Relaxed structures from a DFT study of these cases:
- bis(2,4-dimethylpentadienyl)ruthenium adsorbed on a full inhibitor layer of acetic acid (bound by AcOH → C2H3O2* + ½ H2; 7.6 per nm²) on bare Ru(0001)
- the reaction Ru(dmpd)2 → C14H21Ru* + H* (by C-H scission; Ru(dmpd)2 = bis(2,4-dimethylpentadienyl)ruthenium) at a full inhibitor layer of acetic acid (bound by AcOH → C2H3O2* + ½ H2; 7.6 per nm²) on bare Ru(0001)
- the reaction [C2H3O2]* + Ru(dmpd)2 → dmpd* + [C2H3O2]Ru(dmpd)* (Ru(dmpd)2 = bis(2,4-dimethylpentadienyl)ruthenium) at a full inhibitor layer of acetic acid (bound by AcOH → C2H3O2* + ½ H2; 7.6 per nm²) on bare Ru(0001)
- bis(2,4-dimethylpentadienyl)ruthenium adsorbed on a full inhibitor layer of acetic acid (bound by AcOH → C2H3O2* + ½ H2; 7.6 per nm²), less one molecule per cell, on bare Ru(0001)
- the reaction Ru(dmpd)2 → C14H21Ru* + H* (by C-H scission; Ru(dmpd)2 = bis(2,4-dimethylpentadienyl)ruthenium) at a full inhibitor layer of acetic acid (bound by AcOH → C2H3O2* + ½ H2; 7.6 per nm²), less one molecule per cell, on bare Ru(0001)
- the reaction [C2H3O2]* + Ru(dmpd)2 → dmpd* + [C2H3O2]Ru(dmpd)* (Ru(dmpd)2 = bis(2,4-dimethylpentadienyl)ruthenium) at a full inhibitor layer of acetic acid (bound by AcOH → C2H3O2* + ½ H2; 7.6 per nm²), less one molecule per cell, on bare Ru(0001)

They can include metastable forms and reference structures, such as a clean host or a free molecule. Learned potentials proposed many of the starting structures, and made any amorphous part.

A slab (C36H55O22Ru101), relaxed in r2SCAN+rVV10 with the first 50 atoms held:
214
Lattice="13.485 0 0 -6.7425 11.6784 0 0 0 30" pbc="T T F"
Ru 0 1.557 6
Ru 2.697 1.557 6
Ru 5.394 1.557 6
Ru 8.091 1.557 6
Ru 10.788 1.557 6
Ru -1.349 3.893 6
Ru 1.348 3.893 6
Ru 4.045 3.893 6
Ru 6.742 3.893 6
Ru 9.439 3.893 6
Ru -2.697 6.229 6
Ru 0 6.229 6
Ru 2.697 6.229 6
Ru 5.394 6.229 6
Ru 8.091 6.229 6
Ru -4.046 8.564 6
Ru -1.349 8.564 6
Ru 1.348 8.564 6
Ru 4.045 8.564 6
Ru 6.742 8.564 6
Ru -5.394 10.9 6
Ru -2.697 10.9 6
Ru 0 10.9 6
Ru 2.697 10.9 6
Ru 5.394 10.9 6
Ru 1.348 0.779 8.126
Ru 4.045 0.779 8.126
Ru 6.742 0.779 8.126
Ru 9.439 0.779 8.126
Ru 12.136 0.779 8.126
Ru 0 3.114 8.126
Ru 2.697 3.114 8.126
Ru 5.394 3.114 8.126
Ru 8.091 3.114 8.126
Ru 10.788 3.114 8.126
Ru -1.349 5.45 8.126
Ru 1.348 5.45 8.126
Ru 4.045 5.45 8.126
Ru 6.742 5.45 8.126
Ru 9.439 5.45 8.126
Ru -2.697 7.786 8.126
Ru 0 7.786 8.126
Ru 2.697 7.786 8.126
Ru 5.394 7.786 8.126
Ru 8.091 7.786 8.126
Ru -4.046 10.121 8.126
Ru -1.349 10.121 8.126
Ru 1.348 10.121 8.126
Ru 4.045 10.121 8.126
Ru 6.742 10.121 8.126
Ru 0.005 1.565 10.243
Ru 4.051 3.889 10.248
Ru 2.689 6.225 10.244
Ru 5.387 6.224 10.244
Ru -4.042 8.556 10.248
Ru 1.35 8.565 10.249
Ru 4.043 8.565 10.239
Ru 6.748 8.562 10.248
Ru -5.395 10.901 10.242
Ru 5.395 10.909 10.238
Ru 2.703 1.554 10.255
Ru 5.401 1.552 10.262
Ru 8.09 1.554 10.262
Ru 10.789 1.562 10.26
Ru -1.348 3.893 10.257
Ru 1.352 3.897 10.254
Ru 6.748 3.894 10.26
Ru 9.44 3.89 10.268
Ru -2.705 6.227 10.251
Ru -0.004 6.23 10.253
Ru 8.091 6.224 10.255
Ru -1.351 8.565 10.258
Ru -2.698 10.895 10.261
Ru -0.005 10.899 10.262
Ru 2.698 10.905 10.258
Ru 1.351 0.742 12.279
Ru 6.776 0.745 12.309
Ru 4.068 0.785 12.305
Ru 9.489 0.791 12.316
Ru 12.144 0.777 12.278
Ru 0.039 3.112 12.294
Ru 2.681 3.122 12.289
Ru 5.394 3.085 12.297
Ru 8.097 3.123 12.303
Ru 10.821 3.14 12.311
Ru -1.372 5.445 12.283
Ru 4.045 5.448 12.272
Ru 1.338 5.483 12.298
Ru 6.687 5.475 12.313
Ru 9.391 5.452 12.316
Ru -2.707 7.79 12.295
Ru 0.023 7.775 12.288
Ru 2.738 7.806 12.283
Ru 5.426 7.802 12.259
Ru 8.068 7.795 12.29
Ru -4.09 10.124 12.295
Ru -1.376 10.09 12.312
Ru 1.341 10.13 12.292
Ru 4.065 10.099 12.283
Ru 6.729 10.09 12.268
H 6.738 8.559 13.419
O 1.346 0.527 14.335
O 12.038 0.734 14.321
O 8.143 3.291 14.344
O -1.456 5.335 14.333
O 4.13 5.477 14.309
O 0.163 7.645 14.34
O -2.682 7.947 14.347
O 6.961 0.542 14.374
O 9.794 0.819 14.393
O 4.212 0.928 14.378
O 5.332 2.873 14.352
O 0.265 3.091 14.357
O 2.505 3.132 14.352
O 11.015 3.338 14.398
O 9.121 5.317 14.397
O 6.364 5.575 14.412
O 1.294 5.709 14.366
O 3.002 7.945 14.354
O -1.533 9.881 14.373
O 4.141 9.872 14.362
O -4.312 10.249 14.384
O 1.297 10.256 14.351
C 10.935 0.784 14.932
C 4.836 1.872 14.937
C 1.387 3.087 14.931
C -1.94 4.346 14.943
C 8.582 4.308 14.943
C 5.219 5.502 14.942
C 0.775 6.711 14.927
C -2.146 8.928 14.933
C 3.625 8.873 14.937
C 0.788 11.248 14.941
C -4.834 11.253 14.942
H 7.654 8.792 15.993
H 8.177 7.055 16.291
C 11.034 0.795 16.43
C 5.021 1.812 16.427
C 1.394 3.056 16.431
C 8.451 4.279 16.438
C -1.869 4.417 16.44
C 5.108 5.456 16.436
C 0.866 6.814 16.422
C 3.864 8.743 16.411
C -2.235 8.944 16.43
C 0.845 11.243 16.44
C -4.79 11.348 16.434
H 4.911 8.459 16.553
H 2.786 0.324 16.689
H 11.739 1.572 16.723
H 6.01 2.196 16.674
H -0.826 4.33 16.739
H 7.4 4.409 16.689
H 4.092 5.705 16.735
H 0.943 7.862 16.707
C 7.713 7.954 16.675
H 1.039 0.134 16.804
H 7.658 0.581 16.821
H 4.921 0.789 16.783
H 2.282 2.548 16.796
H 0.502 2.558 16.806
H 8.768 3.302 16.805
H 1.416 4.084 16.798
H 5.325 4.44 16.766
H -2.231 5.394 16.759
H 1.725 6.256 16.79
H -1.397 8.372 16.836
H -3.17 8.482 16.75
H -2.174 9.967 16.799
H 1.689 10.647 16.779
H -0.072 10.788 16.819
H 4.707 11.519 16.758
H 10.067 0.961 16.899
H 4.278 2.441 16.92
H 11.039 3.63 16.915
H 9.024 5.07 16.91
H 5.825 6.133 16.898
H -0.042 6.403 16.865
H 3.23 7.981 16.851
H 3.714 9.696 16.914
H -4.633 10.378 16.898
H 6.652 10.094 17.733
C 7.178 8.014 17.953
C 6.607 9.262 18.431
H -2.657 6.913 18.536
H 7.991 6.161 18.675
H -3.273 11.317 18.763
C 7.301 6.957 18.95
H -2.535 9.159 19.172
H 13.002 0.014 19.349
H 6.382 6.558 19.367
H 10.02 5.699 19.546
C -2.833 6.588 19.563
H 2.141 0.357 19.69
C 6.112 9.555 19.714
H 4.651 11.11 19.802
C -3.67 11.472 19.766
H -1.873 6.294 19.998
C -3.183 9.019 20.034
C 5.724 10.986 19.987
Ru 8.09 8.615 20.058
H 3.784 0.413 20.321
C -3.454 7.674 20.403
C -3.895 10.17 20.485
H 5.587 7.629 20.635
C 6.061 8.589 20.78
H 5.9 11.249 21.03
H 8.834 6.285 21.485
C 9.114 7.334 21.451
C -4.821 10.09 21.562
H -5.442 10.971 21.705
H 5.865 9.014 21.761
H -4.295 7.784 22.43
H -4.567 9.595 22.488

A slab (C36H55O22Ru101), relaxed in r2SCAN+rVV10 with the first 50 atoms held:
214
Lattice="13.485 0 0 -6.7425 11.6784 0 0 0 30" pbc="T T F"
Ru 0 1.557 6
Ru 2.697 1.557 6
Ru 5.394 1.557 6
Ru 8.091 1.557 6
Ru 10.788 1.557 6
Ru -1.349 3.893 6
Ru 1.348 3.893 6
Ru 4.045 3.893 6
Ru 6.742 3.893 6
Ru 9.439 3.893 6
Ru -2.697 6.229 6
Ru 0 6.229 6
Ru 2.697 6.229 6
Ru 5.394 6.229 6
Ru 8.091 6.229 6
Ru -4.046 8.564 6
Ru -1.349 8.564 6
Ru 1.348 8.564 6
Ru 4.045 8.564 6
Ru 6.742 8.564 6
Ru -5.394 10.9 6
Ru -2.697 10.9 6
Ru 0 10.9 6
Ru 2.697 10.9 6
Ru 5.394 10.9 6
Ru 1.348 0.779 8.126
Ru 4.045 0.779 8.126
Ru 6.742 0.779 8.126
Ru 9.439 0.779 8.126
Ru 12.136 0.779 8.126
Ru 0 3.114 8.126
Ru 2.697 3.114 8.126
Ru 5.394 3.114 8.126
Ru 8.091 3.114 8.126
Ru 10.788 3.114 8.126
Ru -1.349 5.45 8.126
Ru 1.348 5.45 8.126
Ru 4.045 5.45 8.126
Ru 6.742 5.45 8.126
Ru 9.439 5.45 8.126
Ru -2.697 7.786 8.126
Ru 0 7.786 8.126
Ru 2.697 7.786 8.126
Ru 5.394 7.786 8.126
Ru 8.091 7.786 8.126
Ru -4.046 10.121 8.126
Ru -1.349 10.121 8.126
Ru 1.348 10.121 8.126
Ru 4.045 10.121 8.126
Ru 6.742 10.121 8.126
Ru 0.004 1.565 10.243
Ru 4.051 3.889 10.247
Ru 2.689 6.225 10.243
Ru 5.387 6.224 10.244
Ru -4.042 8.556 10.248
Ru 1.35 8.566 10.249
Ru 4.043 8.565 10.24
Ru 6.747 8.562 10.248
Ru -5.395 10.901 10.242
Ru 5.395 10.909 10.238
Ru 2.703 1.554 10.254
Ru 5.401 1.552 10.262
Ru 8.09 1.554 10.262
Ru 10.789 1.562 10.26
Ru -1.348 3.893 10.258
Ru 1.351 3.897 10.254
Ru 6.748 3.894 10.26
Ru 9.44 3.889 10.268
Ru -2.705 6.227 10.25
Ru -0.004 6.23 10.252
Ru 8.091 6.224 10.255
Ru -1.351 8.566 10.258
Ru -2.698 10.895 10.261
Ru -0.006 10.899 10.262
Ru 2.698 10.905 10.258
Ru 1.35 0.743 12.277
Ru 6.776 0.745 12.309
Ru 4.068 0.786 12.305
Ru 9.489 0.791 12.316
Ru 12.144 0.777 12.279
Ru 0.038 3.112 12.295
Ru 2.68 3.122 12.288
Ru 5.393 3.085 12.297
Ru 8.097 3.123 12.304
Ru 10.821 3.14 12.311
Ru -1.372 5.445 12.284
Ru 4.045 5.448 12.27
Ru 1.337 5.483 12.297
Ru 6.686 5.476 12.314
Ru 9.391 5.452 12.316
Ru -2.707 7.79 12.294
Ru 0.023 7.775 12.288
Ru 2.737 7.805 12.282
Ru 5.425 7.802 12.26
Ru 8.068 7.795 12.29
Ru -4.091 10.124 12.296
Ru -1.376 10.09 12.313
Ru 1.341 10.13 12.292
Ru 4.064 10.099 12.283
Ru 6.729 10.09 12.268
H 6.738 8.56 13.419
O 1.347 0.531 14.331
O 12.038 0.733 14.323
O 8.142 3.294 14.346
O -1.457 5.335 14.334
O 4.126 5.475 14.307
O 0.163 7.644 14.34
O -2.683 7.944 14.344
O 6.96 0.541 14.374
O 9.794 0.818 14.393
O 4.211 0.929 14.379
O 5.332 2.874 14.352
O 0.265 3.092 14.358
O 2.505 3.132 14.351
O 11.013 3.338 14.398
O 9.12 5.321 14.396
O 6.36 5.576 14.413
O 1.293 5.709 14.365
O 3.001 7.943 14.352
O -1.535 9.878 14.375
O 4.138 9.871 14.362
O -4.314 10.251 14.386
O 1.296 10.255 14.352
C 10.934 0.783 14.933
C 4.836 1.873 14.937
C 1.388 3.088 14.931
C -1.942 4.345 14.944
C 8.58 4.314 14.944
C 5.214 5.501 14.941
C 0.775 6.711 14.926
C -2.147 8.925 14.933
C 3.625 8.87 14.936
C 0.785 11.246 14.942
C -4.837 11.257 14.94
H 7.638 8.822 16.029
H 8.097 7.066 16.318
C 11.032 0.791 16.431
C 5.02 1.816 16.427
C 1.397 3.062 16.432
C 8.443 4.29 16.438
C -1.871 4.414 16.441
C 5.1 5.456 16.435
C 0.87 6.815 16.421
C 3.87 8.736 16.408
C -2.239 8.936 16.429
C 0.837 11.242 16.441
C -4.8 11.357 16.433
H 4.926 8.482 16.543
H 2.759 0.353 16.69
H 11.752 1.553 16.727
H 6.017 2.179 16.67
H -0.829 4.317 16.739
H 7.391 4.415 16.682
H 4.078 5.679 16.73
H 0.952 7.864 16.705
C 7.663 7.978 16.706
H -3.17 8.462 16.744
H 1.016 0.125 16.795
H 7.689 0.578 16.818
H 4.896 0.798 16.789
H 0.516 2.546 16.809
H 2.296 2.577 16.798
H 8.763 3.317 16.812
H 1.394 4.091 16.795
H 5.342 4.447 16.77
H -2.224 5.394 16.762
H 1.727 6.255 16.789
H 3.261 7.952 16.845
H -1.395 8.375 16.837
H -2.193 9.959 16.8
H 1.656 10.614 16.786
H -0.1 10.828 16.818
H 4.683 11.506 16.759
H 10.068 0.977 16.898
H 4.293 2.466 16.917
H 11.031 3.631 16.914
H 9.01 5.087 16.909
H 5.798 6.151 16.898
H -0.04 6.409 16.868
H 3.694 9.68 16.92
H -4.627 10.392 16.901
H 6.652 10.14 17.772
C 7.123 8.047 17.981
H -2.892 6.781 18.507
C 6.586 9.306 18.466
H 7.871 6.16 18.683
H -3.209 11.204 18.715
C 7.213 6.979 18.968
H -2.566 9.027 19.145
H 13.072 0.064 19.392
H 6.284 6.615 19.391
H 2.22 0.298 19.62
H 9.875 5.599 19.618
C -2.976 6.484 19.555
C -3.605 11.391 19.713
C 6.112 9.612 19.754
H -1.981 6.197 19.909
H 4.708 11.219 19.863
C -3.203 8.926 20.021
C 5.777 11.054 20.035
Ru 8.06 8.612 20.078
H 3.861 0.327 20.258
C -3.523 7.598 20.411
C -3.863 10.112 20.463
H 5.54 7.702 20.681
C 6.043 8.648 20.822
H 5.975 11.307 21.077
H 8.723 6.274 21.53
C 9.049 7.308 21.477
C -4.773 10.089 21.556
H -5.354 10.997 21.693
H 5.87 9.078 21.804
H -4.331 7.771 22.447
H -4.527 9.594 22.484

A slab (C36H55O22Ru101, net moment 1 μB), relaxed in r2SCAN+rVV10 with the first 50 atoms held:
214
Lattice="13.485 0 0 -6.7425 11.6784 0 0 0 30" pbc="T T F"
Ru 0 1.557 6
Ru 2.697 1.557 6
Ru 5.394 1.557 6
Ru 8.091 1.557 6
Ru 10.788 1.557 6
Ru -1.349 3.893 6
Ru 1.348 3.893 6
Ru 4.045 3.893 6
Ru 6.742 3.893 6
Ru 9.439 3.893 6
Ru -2.697 6.229 6
Ru 0 6.229 6
Ru 2.697 6.229 6
Ru 5.394 6.229 6
Ru 8.091 6.229 6
Ru -4.046 8.564 6
Ru -1.349 8.564 6
Ru 1.348 8.564 6
Ru 4.045 8.564 6
Ru 6.742 8.564 6
Ru -5.394 10.9 6
Ru -2.697 10.9 6
Ru 0 10.9 6
Ru 2.697 10.9 6
Ru 5.394 10.9 6
Ru 1.348 0.779 8.126
Ru 4.045 0.779 8.126
Ru 6.742 0.779 8.126
Ru 9.439 0.779 8.126
Ru 12.136 0.779 8.126
Ru 0 3.114 8.126
Ru 2.697 3.114 8.126
Ru 5.394 3.114 8.126
Ru 8.091 3.114 8.126
Ru 10.788 3.114 8.126
Ru -1.349 5.45 8.126
Ru 1.348 5.45 8.126
Ru 4.045 5.45 8.126
Ru 6.742 5.45 8.126
Ru 9.439 5.45 8.126
Ru -2.697 7.786 8.126
Ru 0 7.786 8.126
Ru 2.697 7.786 8.126
Ru 5.394 7.786 8.126
Ru 8.091 7.786 8.126
Ru -4.046 10.121 8.126
Ru -1.349 10.121 8.126
Ru 1.348 10.121 8.126
Ru 4.045 10.121 8.126
Ru 6.742 10.121 8.126
Ru 0.005 1.565 10.243
Ru 4.051 3.888 10.248
Ru 2.689 6.225 10.244
Ru 5.387 6.224 10.243
Ru -4.042 8.556 10.249
Ru 1.35 8.565 10.249
Ru 4.043 8.565 10.239
Ru 6.748 8.562 10.248
Ru -5.395 10.901 10.242
Ru 5.395 10.909 10.238
Ru 2.704 1.554 10.254
Ru 5.401 1.552 10.262
Ru 8.09 1.554 10.262
Ru 10.789 1.562 10.26
Ru -1.348 3.893 10.258
Ru 1.351 3.897 10.254
Ru 6.748 3.894 10.26
Ru 9.44 3.89 10.269
Ru -2.705 6.227 10.252
Ru -0.004 6.23 10.253
Ru 8.091 6.224 10.256
Ru -1.351 8.565 10.258
Ru -2.698 10.895 10.261
Ru -0.005 10.899 10.262
Ru 2.698 10.905 10.258
Ru 1.351 0.743 12.277
Ru 6.776 0.745 12.309
Ru 4.068 0.786 12.304
Ru 9.49 0.791 12.316
Ru 12.145 0.777 12.278
Ru 0.038 3.112 12.295
Ru 2.681 3.121 12.289
Ru 5.394 3.086 12.297
Ru 8.097 3.123 12.301
Ru 10.821 3.14 12.31
Ru -1.371 5.445 12.284
Ru 4.045 5.448 12.271
Ru 1.337 5.483 12.297
Ru 6.688 5.476 12.314
Ru 9.391 5.452 12.319
Ru -2.707 7.79 12.296
Ru 0.023 7.774 12.288
Ru 2.737 7.805 12.282
Ru 5.426 7.802 12.258
Ru 8.068 7.796 12.29
Ru -4.091 10.124 12.297
Ru -1.375 10.091 12.31
Ru 1.341 10.13 12.291
Ru 4.065 10.099 12.283
Ru 6.729 10.089 12.268
H 6.738 8.558 13.422
O 1.348 0.533 14.334
O 12.039 0.733 14.324
O 8.139 3.286 14.344
O -1.458 5.335 14.336
O 4.127 5.474 14.31
O 0.163 7.644 14.343
O 6.962 0.541 14.376
O 9.795 0.82 14.395
O 4.212 0.928 14.38
O 5.333 2.873 14.355
O 0.265 3.093 14.36
O 2.506 3.132 14.353
O 11.013 3.338 14.4
O 9.117 5.313 14.409
O 6.363 5.583 14.419
O 1.294 5.708 14.367
O -2.679 7.949 14.352
O 3 7.944 14.355
O -1.529 9.883 14.373
O 4.137 9.872 14.365
O -4.316 10.25 14.395
O 1.298 10.256 14.353
C 10.935 0.785 14.933
C 4.837 1.871 14.938
C 1.388 3.091 14.932
C -1.942 4.345 14.944
C 8.579 4.301 14.947
C 5.215 5.505 14.943
C 0.776 6.71 14.927
C -2.135 8.928 14.933
C 3.622 8.872 14.937
C 0.79 11.248 14.942
C -4.837 11.26 14.944
H 7.78 8.769 16.053
C 11.035 0.799 16.431
C 5.024 1.806 16.428
C 1.397 3.069 16.434
C 8.438 4.257 16.442
C -1.874 4.417 16.442
C 5.1 5.454 16.438
C 0.872 6.814 16.422
H 8.241 7.021 16.398
C 3.866 8.738 16.411
C -2.208 8.942 16.431
C 0.851 11.245 16.441
C -4.799 11.369 16.437
H 4.91 8.442 16.545
H 2.753 0.376 16.688
H 11.749 1.569 16.723
H 6.014 2.188 16.674
H -0.832 4.324 16.743
H 7.385 4.382 16.685
H 4.09 5.726 16.736
H 0.951 7.863 16.706
C 7.784 7.938 16.747
H 1.014 0.13 16.798
H 7.677 0.584 16.819
H 4.923 0.782 16.78
H 0.514 2.558 16.813
H 2.294 2.582 16.802
H 8.753 3.276 16.8
H 1.399 4.1 16.793
H 5.288 4.43 16.761
H -2.23 5.397 16.758
H 1.732 6.256 16.788
H -1.347 8.399 16.829
H -3.123 8.451 16.761
H -2.177 9.967 16.797
H 1.69 10.641 16.779
H -0.071 10.803 16.824
H 4.697 11.518 16.761
H 10.07 0.976 16.9
H 4.282 2.434 16.924
H 11.029 3.634 16.916
H 9.011 5.04 16.929
H 5.83 6.106 16.91
H -0.035 6.403 16.87
H 3.229 7.98 16.854
H 3.731 9.691 16.916
H -4.611 10.412 16.915
H 6.65 10.087 17.707
C 7.155 8.019 18.011
C 6.572 9.274 18.422
H -2.893 6.755 18.495
H 7.824 6.108 18.709
H -3.173 11.203 18.685
C 7.174 6.939 18.972
H -2.592 9.011 19.101
H 13.06 0.053 19.305
H 6.234 6.607 19.395
H 2.22 0.29 19.54
C -2.999 6.47 19.543
H 9.851 5.586 19.604
C 6.079 9.608 19.701
C -3.608 11.387 19.667
H 4.686 11.225 19.759
H -2.011 6.185 19.919
Ru 8.022 8.604 20.04
C -3.234 8.918 19.973
C 5.751 11.057 19.951
H 3.835 0.326 20.239
C -3.554 7.594 20.379
C -3.883 10.109 20.411
H 5.497 7.714 20.652
C 5.999 8.661 20.78
H 5.933 11.325 20.991
H 8.696 6.287 21.521
C 9.022 7.321 21.453
C -4.806 10.09 21.494
H -5.39 11 21.617
H 5.823 9.106 21.755
H -4.348 7.795 22.416
H -4.564 9.611 22.43
